Relaxed structures: R-3m Ba3V2O8(01-15) on C2/m Al2O3(100)

1 cell of Ba3V2O8(01-15) on 4 of Al2O3(100), with [2-1-10] along [010]; the film is strained by +2.7% and +1.0% in the plane and −1.3% along its normal. The learned potential PET-MAD placed the film on the substrate, for up to three pairs of terminations. DFT then relaxed up to 6 Å on each side of the interface, with the rest of the substrate held and the rest of the film rigid, and the same atoms of each slab alone.

The interface (64 Al, 18 Ba, 144 O and 12 V atoms), relaxed in r2SCAN+rVV10:
238
Lattice="-5.8057 0 0 -2.9028 -11.2194 0 0 0 56" pbc="T T F"
O -7.257 -10.081 7.595
O -4.354 -10.081 7.595
O -7.258 -6.909 7.62
O -4.355 -6.909 7.62
O -4.354 -4.471 7.595
O -1.451 -4.471 7.595
O -4.355 -1.299 7.62
O -1.452 -1.299 7.62
Al -5.805 -5.686 7.854
Al -2.902 -5.686 7.854
Al -5.805 -0.076 7.854
Al -2.902 -0.076 7.854
Al -7.256 -8.501 8.434
Al -4.354 -8.501 8.434
Al -4.353 -2.891 8.434
Al -1.451 -2.891 8.434
O -5.805 -8.517 9.449
O -2.902 -8.517 9.449
O -5.805 -2.907 9.449
O -2.902 -2.907 9.449
O -5.805 -5.661 9.673
O -2.902 -5.661 9.673
O -5.805 -0.051 9.673
O -2.902 -0.051 9.673
Al -7.256 -5.697 10.639
Al -4.354 -5.697 10.639
Al -4.354 -0.087 10.639
Al -1.451 -0.087 10.639
Al -5.805 -8.421 11.331
Al -2.902 -8.421 11.331
Al -5.805 -2.812 11.331
Al -2.902 -2.812 11.331
O -7.256 -7.254 11.423
O -4.354 -7.254 11.423
O -4.354 -1.645 11.423
O -1.451 -1.645 11.423
O -7.256 -9.765 11.529
O -4.353 -9.765 11.529
O -4.353 -4.156 11.529
O -1.451 -4.156 11.529
O -5.806 -8.584 13.277
O -2.903 -8.584 13.277
O -5.806 -2.974 13.277
O -2.903 -2.974 13.277
O -5.806 -11.114 13.405
O -2.903 -11.114 13.405
Al -7.257 -9.935 13.447
Al -4.354 -9.935 13.447
O -5.806 -5.504 13.405
O -2.903 -5.504 13.405
Al -4.354 -4.326 13.447
Al -1.451 -4.326 13.447
Al -5.806 -7.057 14.215
Al -2.903 -7.057 14.215
Al -5.806 -1.448 14.215
Al -2.903 -1.448 14.215
O -7.257 -7.107 15.197
O -4.354 -7.107 15.197
O -4.354 -1.497 15.197
O -1.451 -1.497 15.197
O -7.257 -9.813 15.305
O -4.354 -9.813 15.305
O -4.354 -4.204 15.305
O -1.451 -4.204 15.305
Al -5.806 -9.863 16.287
Al -2.903 -9.863 16.287
Al -5.806 -4.253 16.287
Al -2.903 -4.253 16.287
Al -7.257 -6.985 17.055
Al -4.354 -6.985 17.055
O -5.806 -5.807 17.097
O -2.903 -5.807 17.097
Al -4.354 -1.375 17.055
Al -1.451 -1.375 17.055
O -5.806 -0.197 17.097
O -2.903 -0.197 17.097
O -5.806 -8.336 17.225
O -2.903 -8.336 17.225
O -5.806 -2.727 17.225
O -2.903 -2.727 17.225
O -7.257 -7.159 18.979
O -4.354 -7.159 18.979
O -4.354 -1.549 18.979
O -1.451 -1.549 18.979
O -7.257 -9.688 19.107
O -4.354 -9.688 19.107
Al -5.806 -8.51 19.148
Al -2.903 -8.51 19.148
O -4.354 -4.079 19.107
O -1.451 -4.079 19.107
Al -5.806 -2.901 19.148
Al -2.903 -2.901 19.148
Al -7.257 -5.632 19.916
Al -4.354 -5.632 19.916
Al -4.354 -0.022 19.916
Al -1.451 -0.022 19.916
O -5.806 -5.681 20.898
O -2.903 -5.681 20.898
O -5.806 -0.072 20.898
O -2.903 -0.072 20.898
O -5.806 -8.388 21.007
O -2.903 -8.388 21.007
O -5.806 -2.779 21.007
O -2.903 -2.779 21.007
Al -7.257 -8.438 21.989
Al -4.354 -8.438 21.989
Al -4.354 -2.828 21.989
Al -1.451 -2.828 21.989
Al -5.806 -11.169 22.757
Al -2.903 -11.169 22.757
O -7.257 -9.991 22.799
O -4.354 -9.991 22.799
Al -5.806 -5.559 22.757
Al -2.903 -5.559 22.757
O -4.354 -4.381 22.799
O -1.451 -4.381 22.799
O -7.257 -6.911 22.927
O -4.354 -6.911 22.927
O -4.354 -1.302 22.927
O -1.451 -1.302 22.927
O -5.798 -5.735 24.693
O -2.895 -5.727 24.694
O -5.825 -0.127 24.676
O -2.898 -0.127 24.683
O -5.807 -8.261 24.793
O -2.926 -8.26 24.764
Al -7.269 -7.09 24.844
O -5.793 -2.659 24.816
O -2.888 -2.662 24.835
Al -4.357 -7.076 24.851
Al -4.345 -1.488 24.862
Al -1.442 -1.487 24.864
Al -5.807 -9.812 25.598
Al -2.974 -9.805 25.57
Al -5.768 -4.208 25.641
Al -2.863 -4.211 25.673
O -7.308 -9.824 26.499
O -4.379 -9.822 26.636
O -4.328 -4.265 26.627
O -1.396 -4.254 26.636
O -7.28 -7.009 26.7
O -4.344 -7.022 26.725
O -4.354 -1.347 26.714
O -1.438 -1.341 26.733
Al -5.82 -6.998 27.663
Al -2.9 -7.016 27.729
Al -5.794 -1.381 27.711
Al -2.9 -1.404 27.715
Al -7.301 -9.834 28.263
O -5.914 -11.036 28.529
Al -4.27 -4.217 28.52
Al -1.393 -4.195 28.53
O -2.857 -2.972 28.498
Al -4.455 -9.819 28.577
O -5.937 -8.519 28.59
O -5.736 -5.512 28.63
O -2.838 -5.504 28.617
O -5.727 -2.917 28.598
O -2.89 -11.068 28.682
O -2.911 -8.571 28.663
O -4.701 -9.759 30.492
O -4.167 -4.221 30.518
O -1.256 -4.188 30.477
O -2.193 -1.382 30.759
Ba -5.518 -6.389 31.241
Ba -5.404 -2.031 31.259
Ba -2.46 -8.94 31.436
V -2.676 -4.538 31.354
V -5.195 -11.127 31.492
O -2.627 -6.22 31.715
O -6.765 -11.026 32.222
O -3.958 -11.204 32.672
O -2.632 -3.729 32.825
O -6.673 -8.068 33.39
O -5.425 -4.968 33.42
O -3.879 -8.2 33.527
O -5.343 -2.179 33.985
V -5.331 -8.389 34.419
Ba -2.435 -6.058 34.531
Ba -2.428 -1.698 34.475
V -5.355 -3.779 34.632
Ba -8.2 -10.495 34.685
O -5.429 -9.998 35.015
O -6.733 -3.987 35.634
O -3.985 -4.002 35.642
O -5.355 -7.316 35.734
O -2.454 -8.721 36.541
O -3.981 -0.826 36.638
O -0.924 -0.825 36.64
O -2.445 -5.995 37.258
Ba -5.355 -5.535 37.644
V -5.355 -1.092 37.628
Ba -5.355 -9.964 37.735
V -2.452 -7.616 37.841
Ba -2.452 -3.172 37.825
O -5.356 -2.713 38.212
O -6.888 -7.891 38.835
O -3.83 -7.877 38.827
O -8.258 -11.206 38.927
O -2.454 -1.392 39.734
O -6.884 -4.716 39.831
O -3.827 -4.714 39.832
O -5.348 -9.885 40.451
Ba -2.452 -9.424 40.837
V -2.452 -4.982 40.821
Ba -5.355 -2.634 40.928
Ba -5.355 -7.062 41.018
V -2.452 -0.286 41.034
O -2.453 -6.603 41.405
O -1.083 -0.561 42.028
O -3.83 -0.547 42.02
O -2.452 -3.876 42.12
O -5.356 -5.281 42.927
O -6.73 -8.604 43.025
O -3.981 -8.605 43.024
O -5.351 -2.586 43.646
V -5.356 -8.824 44.018
Ba -2.452 -2.076 43.989
Ba -2.457 -6.567 44.153
V -5.356 -4.202 44.232
Ba -8.258 -10.945 44.265
O -5.359 -10.412 44.705
O -5.356 -7.607 45.203
O -6.772 -4.46 45.171
O -3.949 -4.47 45.18
O -2.459 -8.94 45.882
O -3.915 -1.443 46.297
O -0.986 -1.435 46.291
O -2.45 -6.334 47.001
Ba -2.451 -3.633 47.175
V -5.357 -1.705 47.243
V -2.454 -8.053 47.349
Ba -5.355 -6.233 47.321
Ba -5.356 -10.426 47.384
O -5.364 -3.338 47.855
O -6.814 -8.36 48.173
O -3.902 -8.352 48.173
O -5.356 -0.54 48.416

The strained slab of R-3m Ba3V2O8(01-15) alone (18 Ba, 48 O and 12 V atoms), relaxed in r2SCAN+rVV10:
78
Lattice="-5.8057 0 0 -2.9028 -11.2194 0 0 0 32" pbc="T T F"
O -2.926 -0.761 6.902
O -3.796 -4.326 7.04
O -6.732 -4.182 7.257
O -5.492 -9.235 7.536
Ba -5.336 -6.358 8.029
V -2.412 -4.544 7.982
Ba -5.074 -2.182 7.972
V -5.444 -10.881 8.088
Ba -2.457 -8.975 8.171
O -2.366 -6.257 8.372
O -0.986 -0.003 8.806
O -6.711 -11.135 9.25
O -2.632 -3.615 9.412
O -3.977 -8.113 10.138
O -5.383 -4.975 10.148
O -6.806 -8.173 10.226
O -5.37 -2.169 10.669
V -5.36 -8.394 11.125
Ba -2.428 -1.652 11.089
Ba -2.453 -6.037 11.207
V -5.353 -3.763 11.339
Ba -8.263 -10.509 11.377
O -5.296 -10.008 11.713
O -6.728 -3.982 12.328
O -3.98 -3.997 12.336
O -5.35 -7.311 12.429
O -2.448 -8.716 13.235
O -3.975 -0.821 13.332
O -0.919 -0.82 13.334
O -2.44 -5.99 13.952
Ba -5.35 -5.53 14.338
V -5.35 -1.087 14.322
Ba -5.349 -9.959 14.429
V -2.447 -7.611 14.535
Ba -2.447 -3.167 14.519
O -5.35 -2.708 14.906
O -6.883 -7.886 15.529
O -3.825 -7.872 15.521
O -8.253 -11.201 15.622
O -2.448 -1.387 16.428
O -6.878 -4.711 16.525
O -3.822 -4.709 16.527
O -5.343 -9.88 17.145
Ba -2.447 -9.419 17.531
V -2.447 -4.977 17.515
Ba -5.349 -2.629 17.622
Ba -5.35 -7.057 17.712
V -2.447 -0.281 17.728
O -2.447 -6.598 18.099
O -1.077 -0.556 18.722
O -3.825 -0.542 18.714
O -2.447 -3.871 18.815
O -5.351 -5.276 19.621
O -6.725 -8.599 19.72
O -3.975 -8.6 19.718
O -5.346 -2.581 20.34
V -5.35 -8.819 20.712
Ba -2.447 -2.071 20.683
Ba -2.451 -6.562 20.848
V -5.351 -4.197 20.926
Ba -8.253 -10.941 20.959
O -5.353 -10.407 21.399
O -5.351 -7.602 21.897
O -6.766 -4.455 21.865
O -3.944 -4.465 21.875
O -2.454 -8.935 22.576
O -3.91 -1.438 22.991
O -0.981 -1.43 22.986
O -2.445 -6.329 23.695
Ba -2.445 -3.628 23.87
V -5.351 -1.7 23.938
V -2.449 -8.048 24.044
Ba -5.35 -6.228 24.015
Ba -5.351 -10.421 24.078
O -5.359 -3.333 24.549
O -6.808 -8.355 24.867
O -3.897 -8.348 24.867
O -5.351 -0.535 25.111
